Relaxed crystal structures

CaLaGa3OS6 (P21), relaxed in HSE06:
{"group": "P2_1", "cell": {"a": 6.066, "b": 9.337, "c": 9.332, "beta": 90.28}, "sites": [["Ca", "2a", 0.0083, 0, 0.4069], ["La", "2a", 0.0155, 0.3062, 0.1002], ["Ga", "2a", 0.4314, 0.0308, 0.1216], ["Ga", "2a", 0.4334, 0.2836, 0.3745], ["Ga", "2a", 0.5002, 0.1581, 0.744], ["O", "2a", 0.2888, 0.1661, 0.2378], ["S", "2a", 0.2034, 0.7881, 0.6177], ["S", "2a", 0.2047, 0.5198, 0.8862], ["S", "2a", 0.2514, 0.2207, 0.5764], ["S", "2a", 0.2507, 0.4906, 0.3194], ["S", "2a", 0.253, 0.0868, 0.9127], ["S", "2a", 0.2534, 0.8269, 0.1852]]}

TlCa6La6Ga17O6S36 (P1), relaxed in HSE06:
{"group": "P1", "cell": {"a": 18.245, "b": 9.371, "c": 9.371, "alpha": 90, "beta": 90.2, "gamma": 89.93}, "sites": [["Tl", "1a", 0.5003, 0.1639, 0.7375], ["Ca", "1a", 0.0024, 0.0007, 0.4069], ["Ca", "1a", 0.3313, -0.0042, 0.4078], ["Ca", "1a", 0.6707, -0.0018, 0.4022], ["Ca", "1a", 0.3296, 0.5038, 0.5901], ["Ca", "1a", 0.6687, 0.4985, 0.59], ["Ca", "1a", 0.9975, 0.5003, 0.594], ["La", "1a", 0.0047, 0.3057, 0.0996], ["La", "1a", 0.3368, 0.3053, 0.099], ["La", "1a", 0.6719, 0.3088, 0.1031], ["La", "1a", 0.3279, 0.8027, 0.9018], ["La", "1a", 0.663, 0.8066, 0.8999], ["La", "1a", 0.9953, 0.8065, 0.9], ["Ga", "1a", 0.1426, 0.0303, 0.1224], ["Ga", "1a", 0.4758, 0.032, 0.1202], ["Ga", "1a", 0.8106, 0.0318, 0.1212], ["Ga", "1a", 0.1892, 0.53, 0.8774], ["Ga", "1a", 0.5242, 0.537, 0.884], ["Ga", "1a", 0.8576, 0.532, 0.8795], ["Ga", "1a", 0.1428, 0.2835, 0.3731], ["Ga", "1a", 0.4759, 0.2894, 0.3679], ["Ga", "1a", 0.8119, 0.2823, 0.374], ["Ga", "1a", 0.1882, 0.7828, 0.627], ["Ga", "1a", 0.5238, 0.7846, 0.6266], ["Ga", "1a", 0.8569, 0.7825, 0.6262], ["Ga", "1a", 0.1664, 0.1581, 0.7438], ["Ga", "1a", 0.8337, 0.1586, 0.7447], ["Ga", "1a", 0.1654, 0.6576, 0.2553], ["Ga", "1a", 0.4998, 0.6605, 0.2589], ["Ga", "1a", 0.8344, 0.6591, 0.2563], ["O", "1a", 0.0947, 0.1655, 0.2378], ["O", "1a", 0.4307, 0.1748, 0.2285], ["O", "1a", 0.7629, 0.1656, 0.2387], ["O", "1a", 0.237, 0.6647, 0.7613], ["O", "1a", 0.5691, 0.6758, 0.7711], ["O", "1a", 0.9053, 0.6659, 0.7624], ["S", "1a", 0.0675, 0.7877, 0.6187], ["S", "1a", 0.4026, 0.7922, 0.6205], ["S", "1a", 0.7364, 0.7844, 0.6171], ["S", "1a", 0.2633, 0.2885, 0.3785], ["S", "1a", 0.5969, 0.2874, 0.384], ["S", "1a", 0.9325, 0.2874, 0.3815], ["S", "1a", 0.0682, 0.5198, 0.8859], ["S", "1a", 0.4031, 0.5169, 0.8847], ["S", "1a", 0.7369, 0.5222, 0.8889], ["S", "1a", 0.2634, 0.0173, 0.1161], ["S", "1a", 0.5971, 0.0232, 0.1085], ["S", "1a", 0.9316, 0.0203, 0.1136], ["S", "1a", 0.0837, 0.2203, 0.5762], ["S", "1a", 0.4074, 0.226, 0.5599], ["S", "1a", 0.7515, 0.2197, 0.5755], ["S", "1a", 0.2478, 0.7203, 0.4238], ["S", "1a", 0.5832, 0.715, 0.4266], ["S", "1a", 0.917, 0.7208, 0.4238], ["S", "1a", 0.0824, 0.4904, 0.3185], ["S", "1a", 0.4152, 0.4954, 0.3155], ["S", "1a", 0.752, 0.4901, 0.3186], ["S", "1a", 0.2488, 0.9886, 0.6829], ["S", "1a", 0.5926, 0.9835, 0.672], ["S", "1a", 0.9164, 0.9902, 0.6818], ["S", "1a", 0.0843, 0.0872, 0.9131], ["S", "1a", 0.4097, 0.0799, 0.9184], ["S", "1a", 0.7513, 0.0894, 0.9137], ["S", "1a", 0.2477, 0.5865, 0.0866], ["S", "1a", 0.5829, 0.5905, 0.0921], ["S", "1a", 0.9168, 0.5878, 0.0878], ["S", "1a", 0.0835, 0.8267, 0.1855], ["S", "1a", 0.4181, 0.8301, 0.1906], ["S", "1a", 0.7523, 0.8274, 0.185], ["S", "1a", 0.2484, 0.3269, 0.8131], ["S", "1a", 0.5908, 0.3429, 0.8185], ["S", "1a", 0.9157, 0.3273, 0.8147]]}

Ca6La6AuGa17O6S36 (P1), relaxed in HSE06:
{"group": "P1", "cell": {"a": 18.225, "b": 9.398, "c": 9.26, "alpha": 90.97, "beta": 90.21, "gamma": 90.03}, "sites": [["Au", "1a", 0.4997, 0.1585, 0.7396], ["Ca", "1a", 0.0019, -0.0006, 0.4101], ["Ca", "1a", 0.3363, 0.0077, 0.4105], ["Ca", "1a", 0.668, 0.0045, 0.4127], ["Ca", "1a", 0.3278, 0.5146, 0.5922], ["Ca", "1a", 0.664, 0.5105, 0.5822], ["Ca", "1a", 0.9967, 0.5004, 0.5935], ["La", "1a", 0.0056, 0.3058, 0.1003], ["La", "1a", 0.3382, 0.3039, 0.0963], ["La", "1a", 0.6714, 0.3014, 0.0973], ["La", "1a", 0.3284, 0.8014, 0.9041], ["La", "1a", 0.6637, 0.7978, 0.9111], ["La", "1a", 0.995, 0.8048, 0.9014], ["Ga", "1a", 0.1437, 0.0307, 0.1212], ["Ga", "1a", 0.4746, 0.03, 0.1198], ["Ga", "1a", 0.8112, 0.0311, 0.1225], ["Ga", "1a", 0.1891, 0.5293, 0.8751], ["Ga", "1a", 0.5246, 0.5248, 0.8682], ["Ga", "1a", 0.8566, 0.5283, 0.8777], ["Ga", "1a", 0.1451, 0.2857, 0.375], ["Ga", "1a", 0.4746, 0.2908, 0.3789], ["Ga", "1a", 0.8115, 0.2857, 0.3746], ["Ga", "1a", 0.1887, 0.7835, 0.6257], ["Ga", "1a", 0.5248, 0.7904, 0.6352], ["Ga", "1a", 0.8554, 0.782, 0.6277], ["Ga", "1a", 0.1665, 0.1563, 0.7442], ["Ga", "1a", 0.8333, 0.1567, 0.7439], ["Ga", "1a", 0.1662, 0.6594, 0.2552], ["Ga", "1a", 0.4996, 0.6597, 0.2549], ["Ga", "1a", 0.8332, 0.6585, 0.2568], ["O", "1a", 0.097, 0.1695, 0.2357], ["O", "1a", 0.4278, 0.1661, 0.2415], ["O", "1a", 0.7629, 0.1692, 0.2359], ["O", "1a", 0.2372, 0.6613, 0.7567], ["O", "1a", 0.5721, 0.6656, 0.7624], ["O", "1a", 0.9034, 0.6637, 0.7622], ["S", "1a", 0.0678, 0.7869, 0.6186], ["S", "1a", 0.4037, 0.7956, 0.6205], ["S", "1a", 0.7345, 0.789, 0.6216], ["S", "1a", 0.2662, 0.2928, 0.3821], ["S", "1a", 0.5961, 0.2894, 0.3816], ["S", "1a", 0.9324, 0.2894, 0.3833], ["S", "1a", 0.0679, 0.5199, 0.8857], ["S", "1a", 0.4034, 0.5187, 0.8858], ["S", "1a", 0.7354, 0.5144, 0.8858], ["S", "1a", 0.2648, 0.0192, 0.1165], ["S", "1a", 0.5963, 0.0198, 0.1155], ["S", "1a", 0.9323, 0.0197, 0.1162], ["S", "1a", 0.0842, 0.2198, 0.5759], ["S", "1a", 0.4102, 0.2554, 0.5889], ["S", "1a", 0.7511, 0.222, 0.5762], ["S", "1a", 0.2499, 0.7278, 0.4203], ["S", "1a", 0.5822, 0.7323, 0.4234], ["S", "1a", 0.9167, 0.7191, 0.4246], ["S", "1a", 0.0846, 0.4918, 0.3214], ["S", "1a", 0.4156, 0.4946, 0.3141], ["S", "1a", 0.7505, 0.4902, 0.3162], ["S", "1a", 0.2497, 0.9882, 0.6848], ["S", "1a", 0.5917, 0.9867, 0.7118], ["S", "1a", 0.9164, 0.9883, 0.6831], ["S", "1a", 0.0838, 0.0843, 0.9118], ["S", "1a", 0.4113, 0.0695, 0.9076], ["S", "1a", 0.7518, 0.0816, 0.9127], ["S", "1a", 0.2485, 0.5846, 0.0861], ["S", "1a", 0.5814, 0.5766, 0.086], ["S", "1a", 0.916, 0.5871, 0.0877], ["S", "1a", 0.0847, 0.8282, 0.186], ["S", "1a", 0.4173, 0.8276, 0.1887], ["S", "1a", 0.7523, 0.8302, 0.1926], ["S", "1a", 0.2482, 0.3257, 0.814], ["S", "1a", 0.59, 0.3342, 0.7808], ["S", "1a", 0.9159, 0.3248, 0.8146]]}

Ca5La6PdGa18O6S36 (P1), relaxed in HSE06:
{"group": "P1", "cell": {"a": 18.287, "b": 9.333, "c": 9.327, "alpha": 90.02, "beta": 89.9, "gamma": 90.58}, "sites": [["Pd", "1a", 0.5902, 0.0104, 0.3972], ["Ca", "1a", -0.0002, -0.0065, 0.4127], ["Ca", "1a", 0.3334, 0.0032, 0.4051], ["Ca", "1a", 0.3285, 0.5046, 0.5933], ["Ca", "1a", 0.6824, 0.4771, 0.6077], ["Ca", "1a", 0.9967, 0.4972, 0.5964], ["La", "1a", 0.0055, 0.302, 0.1027], ["La", "1a", 0.3369, 0.3103, 0.0979], ["La", "1a", 0.6772, 0.2976, 0.1071], ["La", "1a", 0.3274, 0.808, 0.8978], ["La", "1a", 0.6684, 0.7936, 0.9045], ["La", "1a", 0.9956, 0.8017, 0.9032], ["Ga", "1a", 0.1443, 0.0316, 0.1201], ["Ga", "1a", 0.4734, 0.0345, 0.1222], ["Ga", "1a", 0.8124, 0.0265, 0.1185], ["Ga", "1a", 0.1893, 0.5299, 0.8782], ["Ga", "1a", 0.5222, 0.5359, 0.8831], ["Ga", "1a", 0.8597, 0.5223, 0.8851], ["Ga", "1a", 0.1446, 0.2852, 0.3738], ["Ga", "1a", 0.4733, 0.2862, 0.3735], ["Ga", "1a", 0.8146, 0.2806, 0.3738], ["Ga", "1a", 0.1886, 0.783, 0.6252], ["Ga", "1a", 0.5203, 0.7893, 0.6308], ["Ga", "1a", 0.8554, 0.7733, 0.6321], ["Ga", "1a", 0.1666, 0.157, 0.7429], ["Ga", "1a", 0.5, 0.1674, 0.7334], ["Ga", "1a", 0.8331, 0.1526, 0.7428], ["Ga", "1a", 0.1663, 0.6593, 0.2565], ["Ga", "1a", 0.4998, 0.6705, 0.2534], ["Ga", "1a", 0.8324, 0.6581, 0.2571], ["O", "1a", 0.0986, 0.1698, 0.2338], ["O", "1a", 0.4252, 0.1708, 0.2355], ["O", "1a", 0.7751, 0.1844, 0.2152], ["O", "1a", 0.2371, 0.665, 0.76], ["O", "1a", 0.5663, 0.6833, 0.775], ["O", "1a", 0.9065, 0.6565, 0.7652], ["S", "1a", 0.0682, 0.7854, 0.6196], ["S", "1a", 0.4002, 0.7907, 0.6169], ["S", "1a", 0.7356, 0.7637, 0.6328], ["S", "1a", 0.2654, 0.292, 0.3808], ["S", "1a", 0.5944, 0.264, 0.3865], ["S", "1a", 0.9351, 0.2848, 0.3871], ["S", "1a", 0.0688, 0.5166, 0.8878], ["S", "1a", 0.4014, 0.5225, 0.8869], ["S", "1a", 0.7382, 0.5077, 0.899], ["S", "1a", 0.2653, 0.0223, 0.111], ["S", "1a", 0.5944, 0.0153, 0.1416], ["S", "1a", 0.9334, 0.0136, 0.1149], ["S", "1a", 0.0846, 0.2171, 0.5755], ["S", "1a", 0.4128, 0.2268, 0.5768], ["S", "1a", 0.7538, 0.2118, 0.5728], ["S", "1a", 0.2496, 0.723, 0.4224], ["S", "1a", 0.5812, 0.7554, 0.4175], ["S", "1a", 0.915, 0.7163, 0.4267], ["S", "1a", 0.0838, 0.491, 0.3219], ["S", "1a", 0.4195, 0.4976, 0.3222], ["S", "1a", 0.7503, 0.4874, 0.3267], ["S", "1a", 0.2497, 0.9908, 0.6802], ["S", "1a", 0.5825, 1.0041, 0.6521], ["S", "1a", 0.9154, 0.9823, 0.6867], ["S", "1a", 0.0848, 0.0835, 0.9119], ["S", "1a", 0.4215, 0.0879, 0.9082], ["S", "1a", 0.7492, 0.0777, 0.9105], ["S", "1a", 0.2484, 0.5887, 0.0864], ["S", "1a", 0.5823, 0.5816, 0.0935], ["S", "1a", 0.9171, 0.581, 0.0935], ["S", "1a", 0.0852, 0.8278, 0.1881], ["S", "1a", 0.4143, 0.8284, 0.1812], ["S", "1a", 0.753, 0.823, 0.18], ["S", "1a", 0.2486, 0.327, 0.8144], ["S", "1a", 0.5816, 0.3337, 0.8134], ["S", "1a", 0.9164, 0.3182, 0.8195]]}

Ca6La5AuGa18O6S36 (P1), relaxed in HSE06:
{"group": "P1", "cell": {"a": 18.298, "b": 9.343, "c": 9.345, "alpha": 89.95, "beta": 91.15, "gamma": 89.5}, "sites": [["Au", "1a", 0.5893, 0.3004, 0.1107], ["Ca", "1a", 0.0023, 0.0042, 0.3998], ["Ca", "1a", 0.3351, 0, 0.4111], ["Ca", "1a", 0.6864, 0.0134, 0.3929], ["Ca", "1a", 0.3271, 0.5027, 0.6003], ["Ca", "1a", 0.6925, 0.5187, 0.5619], ["Ca", "1a", 0.9964, 0.504, 0.5886], ["La", "1a", 0.0035, 0.3079, 0.0954], ["La", "1a", 0.3335, 0.303, 0.1046], ["La", "1a", 0.3267, 0.8033, 0.9024], ["La", "1a", 0.6741, 0.8148, 0.88], ["La", "1a", 0.9955, 0.8093, 0.8942], ["Ga", "1a", 0.1437, 0.0304, 0.1214], ["Ga", "1a", 0.4725, 0.0244, 0.1348], ["Ga", "1a", 0.8122, 0.0265, 0.1196], ["Ga", "1a", 0.1891, 0.5305, 0.8771], ["Ga", "1a", 0.5201, 0.5418, 0.8888], ["Ga", "1a", 0.8566, 0.5377, 0.8654], ["Ga", "1a", 0.1439, 0.2834, 0.3742], ["Ga", "1a", 0.4714, 0.2757, 0.3863], ["Ga", "1a", 0.8152, 0.277, 0.3691], ["Ga", "1a", 0.1887, 0.7837, 0.6237], ["Ga", "1a", 0.5211, 0.7899, 0.6368], ["Ga", "1a", 0.861, 0.7922, 0.6133], ["Ga", "1a", 0.1667, 0.1576, 0.7441], ["Ga", "1a", 0.5002, 0.1538, 0.7644], ["Ga", "1a", 0.8331, 0.1608, 0.7481], ["Ga", "1a", 0.1666, 0.6577, 0.2553], ["Ga", "1a", 0.4995, 0.64, 0.2742], ["Ga", "1a", 0.8333, 0.6505, 0.2451], ["O", "1a", 0.0973, 0.1667, 0.2358], ["O", "1a", 0.4234, 0.1519, 0.2559], ["O", "1a", 0.7761, 0.1231, 0.2733], ["O", "1a", 0.2375, 0.663, 0.7602], ["O", "1a", 0.5645, 0.6883, 0.7919], ["O", "1a", 0.9072, 0.6696, 0.7494], ["S", "1a", 0.0686, 0.7904, 0.6133], ["S", "1a", 0.4006, 0.7905, 0.6222], ["S", "1a", 0.7397, 0.8076, 0.5982], ["S", "1a", 0.2649, 0.2865, 0.3859], ["S", "1a", 0.5932, 0.2862, 0.3631], ["S", "1a", 0.9361, 0.2927, 0.3779], ["S", "1a", 0.069, 0.5212, 0.8826], ["S", "1a", 0.4002, 0.5187, 0.8918], ["S", "1a", 0.7366, 0.5382, 0.8547], ["S", "1a", 0.2651, 0.0164, 0.1171], ["S", "1a", 0.594, 0.0465, 0.1164], ["S", "1a", 0.9339, 0.0199, 0.1056], ["S", "1a", 0.0847, 0.2223, 0.575], ["S", "1a", 0.4189, 0.2284, 0.5952], ["S", "1a", 0.7527, 0.2364, 0.5772], ["S", "1a", 0.2498, 0.7214, 0.4238], ["S", "1a", 0.5811, 0.7113, 0.4395], ["S", "1a", 0.9168, 0.7245, 0.4108], ["S", "1a", 0.0845, 0.4916, 0.3161], ["S", "1a", 0.4118, 0.4832, 0.3264], ["S", "1a", 0.7546, 0.4775, 0.2951], ["S", "1a", 0.2497, 0.9891, 0.6828], ["S", "1a", 0.5824, 0.9997, 0.6747], ["S", "1a", 0.9183, 0.9985, 0.6742], ["S", "1a", 0.0855, 0.0882, 0.9108], ["S", "1a", 0.4152, 0.083, 0.9232], ["S", "1a", 0.7532, 0.0906, 0.9136], ["S", "1a", 0.2487, 0.586, 0.0877], ["S", "1a", 0.5815, 0.5545, 0.1073], ["S", "1a", 0.9166, 0.5914, 0.0759], ["S", "1a", 0.0854, 0.8273, 0.1822], ["S", "1a", 0.4223, 0.8131, 0.1862], ["S", "1a", 0.7503, 0.8175, 0.1655], ["S", "1a", 0.2489, 0.3252, 0.8179], ["S", "1a", 0.58, 0.3234, 0.8557], ["S", "1a", 0.9161, 0.3309, 0.8102]]}

TlCa6La5Ga18O6S36 (P1), relaxed in HSE06:
{"group": "P1", "cell": {"a": 18.242, "b": 9.316, "c": 9.349, "alpha": 89.6, "beta": 89.84, "gamma": 90.94}, "sites": [["Ga", "1a", 0.5003, 0.1639, 0.7375], ["Ca", "1a", 0.0107, 0.0085, 0.3959], ["Ca", "1a", 0.3353, -0.0017, 0.4026], ["Ca", "1a", 0.6676, 0.0054, 0.399], ["Ca", "1a", 0.3337, 0.4943, 0.5852], ["Ca", "1a", 0.664, 0.5091, 0.5835], ["Ca", "1a", 1.0017, 0.4974, 0.5771], ["Tl", "1a", -0.0085, 0.347, 0.0995], ["La", "1a", 0.3386, 0.3048, 0.096], ["La", "1a", 0.6711, 0.3165, 0.0892], ["La", "1a", 0.3268, 0.8067, 0.897], ["La", "1a", 0.6617, 0.8176, 0.8899], ["La", "1a", 0.9943, 0.8225, 0.8944], ["Ga", "1a", 0.145, 0.0225, 0.127], ["Ga", "1a", 0.4776, 0.0344, 0.1146], ["Ga", "1a", 0.8143, 0.0537, 0.1061], ["Ga", "1a", 0.1866, 0.5279, 0.8851], ["Ga", "1a", 0.5227, 0.5379, 0.8731], ["Ga", "1a", 0.8526, 0.5482, 0.8678], ["Ga", "1a", 0.1482, 0.2681, 0.3792], ["Ga", "1a", 0.4787, 0.2865, 0.3667], ["Ga", "1a", 0.8105, 0.301, 0.3598], ["Ga", "1a", 0.188, 0.7836, 0.628], ["Ga", "1a", 0.521, 0.7901, 0.6196], ["Ga", "1a", 0.8559, 0.8039, 0.6181], ["Ga", "1a", 0.1671, 0.158, 0.7506], ["Ga", "1a", 0.8339, 0.1738, 0.7273], ["Ga", "1a", 0.166, 0.6513, 0.2526], ["Ga", "1a", 0.5004, 0.6634, 0.2494], ["Ga", "1a", 0.8333, 0.6747, 0.2535], ["O", "1a", 0.1047, 0.1241, 0.2745], ["O", "1a", 0.4311, 0.1691, 0.2305], ["O", "1a", 0.7655, 0.1884, 0.2178], ["O", "1a", 0.2312, 0.6724, 0.7723], ["O", "1a", 0.5697, 0.6761, 0.7565], ["O", "1a", 0.8985, 0.698, 0.7673], ["S", "1a", 0.067, 0.7816, 0.6192], ["S", "1a", 0.4, 0.789, 0.6122], ["S", "1a", 0.7348, 0.8013, 0.6067], ["S", "1a", 0.2689, 0.2862, 0.3807], ["S", "1a", 0.5995, 0.2942, 0.3731], ["S", "1a", 0.9326, 0.3015, 0.3657], ["S", "1a", 0.063, 0.5163, 0.8916], ["S", "1a", 0.4018, 0.5221, 0.8811], ["S", "1a", 0.7319, 0.5323, 0.876], ["S", "1a", 0.2667, 0.0149, 0.1119], ["S", "1a", 0.599, 0.0262, 0.1055], ["S", "1a", 0.9364, 0.0573, 0.0969], ["S", "1a", 0.0853, 0.2304, 0.5862], ["S", "1a", 0.4181, 0.2211, 0.5697], ["S", "1a", 0.7505, 0.2288, 0.56], ["S", "1a", 0.2461, 0.714, 0.4259], ["S", "1a", 0.5821, 0.7273, 0.4179], ["S", "1a", 0.9173, 0.7288, 0.4203], ["S", "1a", 0.0864, 0.4696, 0.3052], ["S", "1a", 0.4178, 0.4921, 0.3128], ["S", "1a", 0.7486, 0.506, 0.3109], ["S", "1a", 0.2488, 0.9931, 0.6765], ["S", "1a", 0.5828, 0.9986, 0.6723], ["S", "1a", 0.9188, 1.0113, 0.6665], ["S", "1a", 0.0872, 0.0959, 0.9247], ["S", "1a", 0.4182, 0.0891, 0.9069], ["S", "1a", 0.7524, 0.0997, 0.8991], ["S", "1a", 0.2501, 0.5828, 0.0882], ["S", "1a", 0.5827, 0.5953, 0.0803], ["S", "1a", 0.912, 0.6002, 0.0788], ["S", "1a", 0.0833, 0.8118, 0.1739], ["S", "1a", 0.4181, 0.829, 0.1807], ["S", "1a", 0.7564, 0.8467, 0.1755], ["S", "1a", 0.249, 0.3321, 0.8132], ["S", "1a", 0.5818, 0.3359, 0.8065], ["S", "1a", 0.9118, 0.3517, 0.7931]]}

Ca5La6Ga18O6SeS36 (P1), relaxed in HSE06:
{"group": "P1", "cell": {"a": 18.27, "b": 9.36, "c": 9.359, "alpha": 89.9, "beta": 90.33, "gamma": 89.91}, "sites": [["Se", "1a", 0.6005, 0.035, 0.3664], ["Ca", "1a", -0.0009, -0.0046, 0.4116], ["Ca", "1a", 0.3346, -0.0024, 0.4095], ["Ca", "1a", 0.3289, 0.5022, 0.5969], ["Ca", "1a", 0.6772, 0.4965, 0.6021], ["Ca", "1a", 0.9966, 0.4999, 0.5946], ["La", "1a", 0.0055, 0.3042, 0.1018], ["La", "1a", 0.3333, 0.3065, 0.0985], ["La", "1a", 0.6818, 0.3117, 0.0932], ["La", "1a", 0.3278, 0.8032, 0.9001], ["La", "1a", 0.6676, 0.7986, 0.8991], ["La", "1a", 0.9955, 0.8051, 0.9012], ["Ga", "1a", 0.1442, 0.0302, 0.1213], ["Ga", "1a", 0.4688, 0.0298, 0.1226], ["Ga", "1a", 0.8127, 0.0329, 0.1151], ["Ga", "1a", 0.1889, 0.5299, 0.8782], ["Ga", "1a", 0.5229, 0.5308, 0.8856], ["Ga", "1a", 0.8612, 0.5273, 0.8804], ["Ga", "1a", 0.1445, 0.2834, 0.3746], ["Ga", "1a", 0.4677, 0.2832, 0.3762], ["Ga", "1a", 0.8142, 0.287, 0.3705], ["Ga", "1a", 0.1887, 0.7824, 0.6259], ["Ga", "1a", 0.523, 0.7816, 0.6327], ["Ga", "1a", 0.8556, 0.7789, 0.6287], ["Ga", "1a", 0.1663, 0.1556, 0.7434], ["Ga", "1a", 0.5014, 0.1566, 0.7462], ["Ga", "1a", 0.8325, 0.1596, 0.7384], ["Ga", "1a", 0.166, 0.6582, 0.2577], ["Ga", "1a", 0.501, 0.6522, 0.2637], ["Ga", "1a", 0.8321, 0.6639, 0.253], ["O", "1a", 0.099, 0.1705, 0.233], ["O", "1a", 0.4234, 0.1635, 0.2404], ["O", "1a", 0.7751, 0.1908, 0.2116], ["O", "1a", 0.2374, 0.6635, 0.7615], ["O", "1a", 0.5689, 0.6733, 0.7787], ["O", "1a", 0.9074, 0.6611, 0.7616], ["S", "1a", 0.0682, 0.7866, 0.6193], ["S", "1a", 0.4016, 0.7872, 0.6215], ["S", "1a", 0.736, 0.7749, 0.6294], ["S", "1a", 0.2653, 0.2873, 0.3836], ["S", "1a", 0.5919, 0.2746, 0.3753], ["S", "1a", 0.935, 0.2879, 0.3843], ["S", "1a", 0.0684, 0.5186, 0.887], ["S", "1a", 0.4016, 0.518, 0.8898], ["S", "1a", 0.7395, 0.5146, 0.8904], ["S", "1a", 0.2653, 0.0171, 0.1141], ["S", "1a", 0.5927, 0.0296, 0.122], ["S", "1a", 0.9339, 0.0175, 0.1133], ["S", "1a", 0.0842, 0.2169, 0.5749], ["S", "1a", 0.4155, 0.2189, 0.5823], ["S", "1a", 0.7529, 0.2271, 0.57], ["S", "1a", 0.2494, 0.7203, 0.4243], ["S", "1a", 0.5816, 0.6971, 0.4374], ["S", "1a", 0.9146, 0.7203, 0.4239], ["S", "1a", 0.084, 0.4909, 0.3217], ["S", "1a", 0.4128, 0.4905, 0.3169], ["S", "1a", 0.7504, 0.4945, 0.3199], ["S", "1a", 0.2497, 0.9882, 0.6824], ["S", "1a", 0.5835, 0.9898, 0.6849], ["S", "1a", 0.9149, 0.9873, 0.6831], ["S", "1a", 0.0851, 0.0843, 0.9122], ["S", "1a", 0.4159, 0.0884, 0.9122], ["S", "1a", 0.7502, 0.0848, 0.9064], ["S", "1a", 0.2476, 0.587, 0.0873], ["S", "1a", 0.5829, 0.5809, 0.0949], ["S", "1a", 0.917, 0.586, 0.0902], ["S", "1a", 0.0848, 0.8284, 0.1883], ["S", "1a", 0.4186, 0.8218, 0.1895], ["S", "1a", 0.7528, 0.831, 0.1747], ["S", "1a", 0.2477, 0.3257, 0.8146], ["S", "1a", 0.582, 0.3291, 0.8141], ["S", "1a", 0.917, 0.3216, 0.8167]]}

Ca6La6Ga18GeO6S35 (P1), relaxed in HSE06:
{"group": "P1", "cell": {"a": 18.304, "b": 9.303, "c": 9.364, "alpha": 88.56, "beta": 89.82, "gamma": 90.33}, "sites": [["Ga", "1a", 0.5003, 0.1639, 0.7375], ["Ca", "1a", -0.0038, -0.0183, 0.4076], ["Ca", "1a", 0.326, -0.0265, 0.3891], ["Ca", "1a", 0.6638, -0.0253, 0.415], ["Ca", "1a", 0.3121, 0.5079, 0.606], ["Ca", "1a", 0.664, 0.4729, 0.5957], ["Ca", "1a", 0.9924, 0.4787, 0.5934], ["La", "1a", -0.0033, 0.287, 0.1018], ["La", "1a", 0.3335, 0.2824, 0.1019], ["La", "1a", 0.6651, 0.2831, 0.1073], ["La", "1a", 0.3225, 0.7924, 0.9033], ["La", "1a", 0.6538, 0.7887, 0.9091], ["La", "1a", 0.9868, 0.7894, 0.9025], ["Ga", "1a", 0.1348, 0.0117, 0.1223], ["Ga", "1a", 0.4699, -0.0056, 0.1123], ["Ga", "1a", 0.8039, 0.0095, 0.128], ["Ga", "1a", 0.1816, 0.5153, 0.8845], ["Ga", "1a", 0.515, 0.517, 0.8976], ["Ga", "1a", 0.849, 0.5142, 0.888], ["Ga", "1a", 0.1359, 0.2605, 0.3713], ["Ga", "1a", 0.4728, 0.2135, 0.3775], ["Ga", "1a", 0.8049, 0.2593, 0.3783], ["Ga", "1a", 0.1806, 0.7733, 0.6285], ["Ga", "1a", 0.5143, 0.7774, 0.641], ["Ga", "1a", 0.8482, 0.7672, 0.6316], ["Ga", "1a", 0.1598, 0.1434, 0.7455], ["Ga", "1a", 0.8275, 0.1407, 0.75], ["Ga", "1a", 0.1583, 0.6391, 0.2548], ["Ga", "1a", 0.4924, 0.6231, 0.2835], ["Ga", "1a", 0.8272, 0.6376, 0.2636], ["O", "1a", 0.0865, 0.142, 0.2407], ["O", "1a", 0.4219, 0.1315, 0.2249], ["O", "1a", 0.7573, 0.142, 0.2451], ["O", "1a", 0.2299, 0.6505, 0.7619], ["O", "1a", 0.5564, 0.6692, 0.7919], ["O", "1a", 0.8958, 0.654, 0.7726], ["S", "1a", 0.0605, 0.7723, 0.6198], ["S", "1a", 0.3934, 0.7855, 0.6199], ["S", "1a", 0.7278, 0.7665, 0.6242], ["S", "1a", 0.2556, 0.2647, 0.3745], ["S", "1a", 0.5928, 0.2527, 0.3822], ["S", "1a", 0.9253, 0.2671, 0.3843], ["S", "1a", 0.061, 0.5035, 0.8885], ["S", "1a", 0.394, 0.5036, 0.8947], ["S", "1a", 0.7287, 0.5022, 0.8952], ["S", "1a", 0.2559, 0.0004, 0.1092], ["S", "1a", 0.5907, -0.0075, 0.118], ["S", "1a", 0.9246, -0.0004, 0.1172], ["S", "1a", 0.0769, 0.2027, 0.5784], ["Ge", "1a", 0.3975, 0.235, 0.5892], ["S", "1a", 0.7445, 0.1984, 0.5826], ["S", "1a", 0.2382, 0.7097, 0.4231], ["S", "1a", 0.5743, 0.6958, 0.4455], ["S", "1a", 0.9085, 0.7, 0.4315], ["S", "1a", 0.0756, 0.4693, 0.3183], ["S", "1a", 0.4139, 0.445, 0.3651], ["S", "1a", 0.7438, 0.4667, 0.3234], ["S", "1a", 0.2431, 0.9783, 0.6809], ["S", "1a", 0.5793, 0.9811, 0.6862], ["S", "1a", 0.9094, 0.9751, 0.6819], ["S", "1a", 0.0766, 0.0712, 0.9144], ["S", "1a", 0.4132, 0.0647, 0.9067], ["S", "1a", 0.7453, 0.0681, 0.92], ["S", "1a", 0.2416, 0.57, 0.0898], ["S", "1a", 0.5727, 0.558, 0.109], ["S", "1a", 0.9088, 0.5666, 0.0948], ["S", "1a", 0.0756, 0.806, 0.1858], ["S", "1a", 0.4111, 0.7897, 0.1913], ["S", "1a", 0.7445, 0.8043, 0.1933], ["S", "1a", 0.24, 0.3118, 0.8218], ["S", "1a", 0.5808, 0.3224, 0.8299], ["S", "1a", 0.908, 0.3124, 0.8187]]}
